Relaxed structures from a DFT study of a stack of Al-doped HfO2/SiO2 on Si(001)

They can include metastable forms and reference structures, such as a clean host or a free molecule. Learned potentials proposed many of the starting structures, and made any amorphous part.

A periodic cell (Al4H4Hf30O130Si122), relaxed in r2SCAN:
290
Lattice="10.8885 0 0 0 10.8885 0 1.0586 -0.7859 38.2747" pbc="T T T"
O 2.985 2.789 0.135
Si 9.403 9.19 0.28
Si 1.962 1.547 0.394
Si 9.962 4.239 0.456
Si 1.226 6.497 0.515
Si 7.259 6.913 0.542
Si 6.463 0.762 0.554
Si 4.109 3.844 0.648
Si 4.82 9.926 0.629
Si 0.233 2.601 1.666
Si 0.108 8.126 1.732
Si 8.322 10.768 1.689
Si 5.647 2.578 1.842
Si 2.88 5.423 1.827
Si 8.418 5.356 1.831
Si 5.695 8.116 1.816
Si 3 10.839 1.774
Si 9.726 1.26 3.025
Si 1.563 9.459 3.049
Si 1.548 3.971 3.138
Si 7.031 3.979 3.13
Si 4.284 6.77 3.136
Si 4.269 1.288 3.245
Si 9.724 6.755 3.195
Si 7.065 9.423 3.203
Si 0.207 -0.074 4.428
Si 5.667 -0.094 4.532
Si 8.405 2.623 4.462
Si 2.904 2.659 4.547
Si 0.21 5.357 4.498
Si 5.654 5.368 4.467
Si 2.91 8.12 4.476
Si 8.381 8.076 4.576
Si 7.035 1.289 5.85
Si 1.579 6.727 5.84
Si 9.767 9.462 5.85
Si 1.54 1.273 5.86
Si 4.301 4.023 5.851
Si 9.732 3.998 5.856
Si 6.994 6.708 5.886
Si 4.276 9.447 5.874
Si 2.916 -0.074 7.23
Si 8.393 -0.074 7.198
Si 11.087 2.642 7.226
Si 5.66 2.651 7.201
Si 8.37 5.35 7.234
Si 2.948 5.382 7.202
Si 0.215 8.082 7.203
Si 5.633 8.08 7.236
Si 4.3 1.296 8.578
Si 9.727 1.272 8.58
Si 1.592 4.015 8.556
Si 7.003 3.993 8.589
Si 4.28 6.719 8.598
Si 9.74 6.735 8.585
Si 1.552 9.435 8.578
Si 7.023 9.466 8.559
Si 5.678 -0.062 9.937
Si 11.07 -0.102 9.937
Si 8.356 2.614 9.931
Si 2.934 2.656 9.938
Si 5.647 5.359 9.948
Si 11.137 5.377 9.925
Si 2.912 8.086 9.934
Si 8.366 8.113 9.936
Si 9.762 3.975 11.213
Si 4.292 9.449 11.248
Si 1.563 1.255 11.257
Si 4.298 4.002 11.325
Si 1.58 6.744 11.338
Si 6.994 6.758 11.283
Si 9.7 9.467 11.348
Si 7.029 1.277 11.358
Si 8.435 5.377 12.515
Si 2.958 -0.076 12.602
Si 11.06 2.582 12.595
Si 5.665 2.65 12.701
Si 2.973 5.39 12.692
Si 5.59 8.106 12.658
Si 11.082 8.113 12.685
Si 8.349 -0.086 12.784
Si 1.556 3.964 13.879
Si 7.07 4.105 13.919
Si 4.293 1.257 14.03
Si 9.707 6.715 13.981
Si 1.603 9.471 13.995
Si 9.741 1.293 14.127
Si 4.309 6.73 14.138
Si 6.91 9.434 14.103
Si 2.739 2.495 15.249
Si 10.904 5.097 15.194
Si 6.25 5.877 15.223
Si 7.899 7.613 15.175
Si 0.596 0.217 15.34
Si 8.597 3.012 15.297
Si 3.046 8.275 15.422
Si 5.261 10.522 15.459
O 1.642 1.391 15.787
O 9.771 4.06 15.753
O 4.157 9.383 15.889
H 3.348 3.164 16.426
O 0.848 5.583 16.5
H 8.249 7.932 16.578
O 7.822 2.643 16.69
O 6.182 5.383 16.789
O 2.312 7.721 16.787
O 11.166 10.384 16.777
O 5.677 0.301 16.881
Si 1.219 6.766 17.519
O 9.746 1.387 17.846
O 10.742 7.553 17.878
Si 8.338 2.114 18.127
Si 10.538 0.028 18.158
O 4.083 5.094 18.241
Si 5.624 5.569 18.279
Si 6.004 0.136 18.462
O 7.255 1.119 18.74
O 6.477 9.513 18.749
O 9.545 9.762 18.691
O 5.708 7.089 18.795
O 1.781 6.105 18.886
O 8.268 7.561 18.977
Si 9.756 8.182 18.986
O 8.58 3.259 19.243
O 6.406 4.646 19.333
O 0.715 0.337 19.354
Si 3 5.187 19.427
Si 6.793 8.098 19.436
O 4.814 0.566 19.47
O 2.529 3.664 19.805
Si 7.609 4.091 20.229
O 10.425 8.021 20.446
O 8.55 5.292 20.819
O 3.647 5.863 20.751
Si 11.182 0.686 20.881
O 9.554 0.936 20.917
O 6.728 8.147 21.049
O 6.872 0.149 21.31
O 0.978 2.077 21.343
Si 2.288 3.039 21.277
Hf 4.908 0.688 21.447
O 6.934 3.235 21.448
Si 8.339 0.439 21.836
O 3.526 2.193 21.902
O 0.652 10.342 21.87
O 1.901 7.855 22.199
O 3.888 10.131 22.194
O 2.017 4.319 22.251
Si 9.091 5.687 22.28
Hf 10.861 8.521 22.262
Hf 2.997 6.295 22.545
Al 7.589 8.493 22.479
O 8.85 9.845 22.501
O 10.643 5.499 22.628
O 8.915 7.299 22.669
O 8.172 1.351 23.19
O 8.154 4.794 23.291
O 5.45 1.437 23.383
Hf 6.841 2.951 23.427
O 4.206 7.55 23.506
Al 0.842 4.444 23.638
Hf 2.899 9.3 23.635
O 6.937 8.949 24.058
O 5.09 3.773 24.343
O 1.954 5.719 24.329
O 0.785 8.746 24.251
Hf 3.786 2.054 24.448
O 1.954 3.061 24.538
O 2.62 0.301 24.58
O 10.363 3.768 24.636
Hf 8.469 -0.286 24.663
O 10.27 0.534 24.651
Hf 8.746 5.083 25.267
O 6.923 6.16 25.284
Hf 5.574 7.891 25.252
Hf 11.186 2.042 25.413
O 7.517 3.403 25.383
O 3.969 9.242 25.415
O 10.199 6.318 25.774
O 7.536 0.837 25.86
O 4.335 6.313 25.932
Hf 10.981 8.195 26.049
O 9.231 9.297 26.018
Hf 5.686 4.703 26.143
Hf 2.506 5.324 26.204
O 4.307 1.426 26.309
Hf 2.969 -0.201 26.669
O 1.546 1.434 26.851
O 3.861 3.968 26.868
O 1.5 6.859 27.04
O 6.33 8.507 27.033
O 1.418 9.361 27.125
Hf 8.05 2.231 27.186
O 10.054 2.243 27.157
O 0.972 4.312 27.166
O 8.664 4.651 27.346
O 6.245 3.224 27.578
O 6.121 5.846 27.897
O 9.929 7.672 27.869
Hf 10.386 5.672 28.009
Hf 8.641 9.261 28.026
O 3.834 9.068 28.208
O 7.92 0.359 28.329
Hf 4.386 2.417 28.283
O 3.125 0.746 28.539
Hf 0.933 2.616 28.481
Hf 5.595 7.667 28.726
Hf 2.031 8.016 28.687
O 3.581 6.596 28.992
O 10.169 9.98 29.05
O 2.728 3.333 29.17
Hf 7.077 4.698 29.202
O 7.952 2.819 29.423
O 7.597 8.253 29.366
O 5.415 0.937 29.475
O 10.792 4.09 29.476
O 11.634 6.597 29.611
O 5.19 3.886 29.812
O 8.891 5.764 29.773
Hf 3.884 -0.541 29.9
Hf 7.387 1.069 30.082
O 1.868 9.505 30.123
Hf 3.565 5.006 30.207
O 11.687 1.515 30.267
O 6.427 6.309 30.452
O 5.031 8.678 30.473
Hf 10.923 -0.41 30.735
Al 8.059 7.092 30.753
Hf 10.906 5.356 31.045
O 8.899 0.196 31.134
O 1.943 4.845 31.453
O 3.803 -0.049 31.79
O 6.543 0.317 31.831
O 4.015 6.146 31.792
Al 1.196 2.21 31.884
O 9.449 6.626 32.043
O 7.463 8.258 32.011
O 10.081 9.176 32.224
Hf 5.408 7.628 32.26
O 10.851 3.47 32.35
O 0.915 7.074 32.526
O 11.445 0.672 32.618
O 2.728 2.482 32.639
Si 5.128 0.021 32.671
Hf 7.96 10.033 32.748
Si 10.363 7.713 32.898
O 7.253 3.455 33.129
Hf 2.535 6.025 33.243
O 6.252 6.064 33.209
O 5.638 9.485 33.248
O 3.503 8.003 33.352
O 5.093 1.398 33.492
O 4.659 3.94 33.519
O 9.139 1.425 33.594
Si 3.914 2.499 33.714
Si 6.164 4.566 33.739
Si 10.672 0.949 34.025
Si 10.93 3.73 34.02
Si 8.272 2.732 34.197
O 1.038 4.934 34.205
O 10.091 7.989 34.493
O 11.39 2.267 34.64
O 9.394 3.865 34.553
O 7.596 -0.458 34.676
O 3.46 -0.433 34.662
Si 3.194 8.863 34.708
O 10.657 -0.341 34.975
O 3.464 5.864 34.995
O 1.612 8.63 34.981
O 3.485 2.126 35.248
O 6.584 4.586 35.286
O 7.468 2.064 35.418
Si 11.002 9.011 35.428
Si 7.059 0.536 35.839
Si 3.861 0.646 35.843
O 4.032 8.225 35.93
O 5.451 0.475 36.148
Si 3.897 6.646 36.32
Si 6.36 4.952 36.819
O 5.299 6.157 36.949
O 10.845 8.901 37.022
O 2.892 0.25 37.097
O 7.835 0.24 37.23
H 10.364 2.903 37.516
O 7.749 5.419 37.466
O 2.792 6.521 37.479
H 5.608 8.828 37.485
O 5.835 3.63 37.559
O 1.248 4.566 38.241
O 9.379 7.228 38.248

A periodic cell (Al4H4Hf30O130Si122), relaxed in HSE06:
290
Lattice="10.8885 0 0 0 10.8885 0 1.0586 -0.7859 38.2747" pbc="T T T"
O 0.197 5.351 -0.001
O 8.325 8.019 0
O 2.992 2.799 0.158
Si 9.415 9.185 0.295
Si 1.98 1.552 0.414
Si 9.97 4.241 0.483
Si 1.238 6.489 0.543
Si 6.474 0.757 0.581
Si 7.269 6.92 0.567
Si 4.119 3.846 0.674
Si 4.826 9.93 0.664
Si 0.245 2.603 1.681
Si 0.118 8.127 1.745
Si 8.335 10.767 1.704
Si 3.01 -0.038 1.802
Si 5.705 8.12 1.84
Si 5.657 2.577 1.861
Si 2.888 5.421 1.854
Si 8.427 5.362 1.852
Si 9.733 1.267 3.035
Si 7.035 3.987 3.143
Si 1.565 9.469 3.061
Si 1.552 3.974 3.156
Si 4.288 6.778 3.153
Si 9.731 6.765 3.209
Si 7.074 9.431 3.216
Si 4.277 1.298 3.265
Si 0.21 -0.064 4.436
Si 5.674 -0.085 4.54
Si 8.41 2.632 4.467
Si 0.214 5.366 4.506
Si 5.658 5.377 4.476
Si 2.913 8.132 4.482
Si 2.91 2.669 4.561
Si 8.387 8.086 4.587
Si 1.58 6.742 5.842
Si 1.54 1.285 5.865
Si 7.038 1.302 5.852
Si 4.302 4.038 5.858
Si 9.733 4.011 5.858
Si 6.995 6.72 5.89
Si 4.277 9.461 5.876
Si 9.768 9.476 5.854
Si 2.917 -0.06 7.228
Si 8.394 -0.058 7.196
Si 5.662 2.666 7.198
Si 11.087 2.657 7.224
Si 2.948 5.4 7.2
Si 8.37 5.363 7.232
Si 0.216 8.098 7.201
Si 5.632 8.095 7.232
Si 1.587 4.038 8.547
Si 7.018 9.486 8.549
Si 4.298 1.315 8.57
Si 9.725 1.291 8.574
Si 7.001 4.009 8.583
Si 4.276 6.738 8.592
Si 9.737 6.754 8.576
Si 1.55 9.454 8.571
Si 11.069 -0.081 9.925
Si 5.675 -0.04 9.924
Si 8.354 2.633 9.921
Si 2.93 2.681 9.92
Si 5.643 5.377 9.934
Si 11.131 5.397 9.914
Si 2.907 8.106 9.922
Si 8.362 8.134 9.919
Si 1.556 1.29 11.236
Si 9.754 3.998 11.2
Si 4.282 9.476 11.227
Si 7.025 1.3 11.343
Si 4.292 4.023 11.307
Si 1.571 6.768 11.321
Si 6.987 6.781 11.258
Si 9.691 9.49 11.326
Si 8.42 5.401 12.492
Si 2.95 -0.038 12.57
Si 11.054 2.612 12.581
Si 5.586 8.13 12.621
Si 5.66 2.676 12.681
Si 2.963 5.411 12.665
Si 11.068 8.138 12.661
Si 8.347 -0.063 12.762
Si 1.549 3.996 13.866
Si 7.054 4.137 13.901
Si 1.579 9.523 13.948
Si 4.289 1.284 14.003
Si 9.69 6.737 13.951
Si 9.729 1.326 14.105
Si 4.299 6.761 14.089
Si 6.904 9.452 14.064
Si 7.879 7.629 15.141
Si 2.738 2.523 15.224
Si 10.886 5.127 15.173
Si 6.22 5.906 15.202
Si 0.583 0.258 15.322
Si 8.581 3.043 15.274
Si 3.03 8.322 15.335
Si 5.26 10.538 15.414
O 1.638 1.423 15.749
O 9.759 4.083 15.722
O 4.149 9.406 15.817
H 3.348 3.185 16.402
O 0.806 5.638 16.482
H 8.231 7.953 16.54
O 7.791 2.682 16.657
O 2.258 7.791 16.677
O 5.682 0.279 16.845
O 6.116 5.433 16.769
O 11.148 10.45 16.767
Si 1.176 6.867 17.445
O 9.69 1.424 17.816
O 10.698 7.642 17.804
Si 10.5 0.084 18.141
Si 8.281 2.144 18.099
O 4.029 5.146 18.233
Si 5.577 5.591 18.269
Si 5.99 0.111 18.43
O 7.194 1.153 18.705
O 6.521 9.509 18.709
O 9.519 9.812 18.673
O 1.772 6.305 18.829
O 5.709 7.096 18.817
O 8.277 7.577 18.968
Si 9.744 8.235 18.955
O 8.527 3.28 19.221
O 0.651 0.418 19.349
O 6.346 4.636 19.305
O 4.784 0.461 19.43
Si 2.909 5.305 19.375
Si 6.804 8.108 19.43
O 2.259 3.85 19.708
Si 7.554 4.104 20.207
O 10.434 8.078 20.405
O 3.566 5.918 20.72
O 8.477 5.313 20.801
Si 11.127 0.759 20.877
O 9.499 0.982 20.954
O 6.742 8.177 21.042
Si 2.237 3.105 21.14
O 6.819 0.212 21.318
O 0.93 2.146 21.337
Hf 4.829 0.721 21.399
O 3.55 2.255 21.437
O 6.906 3.254 21.439
Si 8.281 0.459 21.854
O 0.608 10.41 21.855
Si 9.073 5.682 22.244
O 1.878 7.907 22.195
Hf 10.858 8.583 22.219
O 3.817 10.183 22.211
O 2.072 4.286 22.269
O 10.625 5.434 22.527
Hf 2.955 6.328 22.523
Al 7.587 8.478 22.488
O 8.809 9.864 22.512
O 8.94 7.299 22.638
O 8.102 1.33 23.232
O 8.15 4.807 23.284
O 5.277 1.544 23.396
Hf 6.785 2.955 23.401
O 4.166 7.559 23.507
Al 0.821 4.451 23.571
Hf 2.882 9.345 23.66
O 6.927 8.883 24.073
O 0.762 8.782 24.242
O 5.133 3.831 24.34
O 1.868 5.77 24.279
O 10.381 3.759 24.602
Hf 8.519 -0.291 24.68
O 2.682 0.364 24.673
O 10.279 0.587 24.677
O 2.006 3.187 24.676
Hf 3.843 2.147 24.782
Hf 5.535 7.845 25.24
Hf 8.73 5.039 25.255
O 6.916 6.122 25.303
O 7.517 3.366 25.38
O 3.939 9.205 25.433
Hf 11.209 2.079 25.463
O 10.17 6.271 25.799
O 7.578 0.798 25.896
O 4.289 6.199 25.924
Hf 11.014 8.121 26.029
O 9.276 9.269 26.034
Hf 2.465 5.156 26.084
Hf 5.7 4.686 26.157
O 4.449 1.242 26.477
O 3.854 3.711 26.633
Hf 2.982 -0.26 26.725
O 1.611 1.437 26.864
O 1.525 6.746 27.016
O 6.252 8.435 27.02
O 1.431 9.283 27.123
Hf 8.065 2.206 27.203
O 10.079 2.193 27.19
O 0.953 4.232 27.155
O 8.662 4.599 27.356
O 6.25 3.197 27.596
O 6.097 5.801 27.921
O 10.016 7.653 27.886
Hf 10.406 5.622 28.006
Hf 8.729 9.247 28.048
O 3.819 9.042 28.235
Hf 4.429 2.337 28.343
O 7.941 0.32 28.356
Hf 0.98 2.57 28.516
O 3.091 0.721 28.622
Hf 5.603 7.636 28.739
Hf 2.026 7.937 28.664
O 3.604 6.573 29.03
O 2.775 3.354 29.12
O 10.217 9.985 29.077
Hf 7.095 4.662 29.205
O 7.636 8.215 29.338
O 7.947 2.775 29.44
O 5.419 0.89 29.511
O 10.824 4.05 29.485
O 11.654 6.534 29.61
O 5.21 3.847 29.834
O 8.912 5.726 29.772
Hf 3.849 -0.606 29.941
Hf 7.4 1.021 30.102
O 1.868 9.432 30.141
Hf 3.596 4.983 30.233
O 0.839 1.492 30.316
O 6.453 6.281 30.454
O 5.051 8.645 30.489
Al 8.082 7.064 30.74
Hf 10.953 -0.438 30.777
Hf 10.93 5.317 31.053
O 8.914 0.154 31.164
O 1.97 4.818 31.465
O 3.82 -0.106 31.83
O 6.56 0.277 31.85
O 4.041 6.111 31.825
Al 1.224 2.183 31.932
O 9.477 6.601 32.036
O 7.488 8.221 32.004
O 10.106 9.143 32.242
Hf 5.439 7.589 32.271
O 10.882 3.446 32.382
O 0.931 7.033 32.539
Si 5.151 -0.023 32.694
O 11.468 0.645 32.652
O 2.766 2.458 32.657
Hf 7.969 9.992 32.768
Si 10.384 7.678 32.907
O 7.293 3.434 33.167
O 6.281 6.027 33.226
Hf 2.555 6.002 33.266
O 5.683 9.444 33.261
O 3.53 7.974 33.378
O 5.117 1.357 33.507
O 9.171 1.413 33.626
O 4.702 3.899 33.555
Si 3.95 2.464 33.734
Si 6.2 4.538 33.772
Si 10.96 3.703 34.05
Si 10.694 0.926 34.056
Si 8.307 2.712 34.234
O 1.068 4.904 34.228
O 10.116 7.961 34.5
O 9.431 3.84 34.589
O 3.501 -0.468 34.69
O 7.619 -0.475 34.693
O 11.422 2.241 34.663
Si 3.215 8.833 34.73
O 10.673 -0.368 34.995
O 3.475 5.843 35.018
O 1.631 8.615 34.989
O 3.513 2.089 35.26
O 6.621 4.568 35.316
O 7.504 2.04 35.449
Si 11.022 8.984 35.441
Si 7.088 0.513 35.861
Si 3.893 0.619 35.865
O 4.04 8.197 35.958
O 5.481 0.457 36.165
Si 3.909 6.621 36.342
Si 6.383 4.946 36.843
O 5.318 6.144 36.956
O 10.864 8.875 37.032
O 2.926 0.241 37.122
O 7.85 0.217 37.255
H 10.373 2.908 37.542
O 7.763 5.423 37.494
O 2.814 6.495 37.504
H 5.6 8.828 37.525
O 5.856 3.635 37.594
